Relaxed crystal structures

LuCr2Si2 (I4/mmm), relaxed in r2SCAN:
{"group": "I4/mmm", "cell": {"a": 3.906, "c": 10.647}, "sites": [["Lu", "2a", 0, 0, 0], ["Cr", "4d", 0, 0.5, 0.25], ["Si", "4e", 0, 0, 0.3899]]}
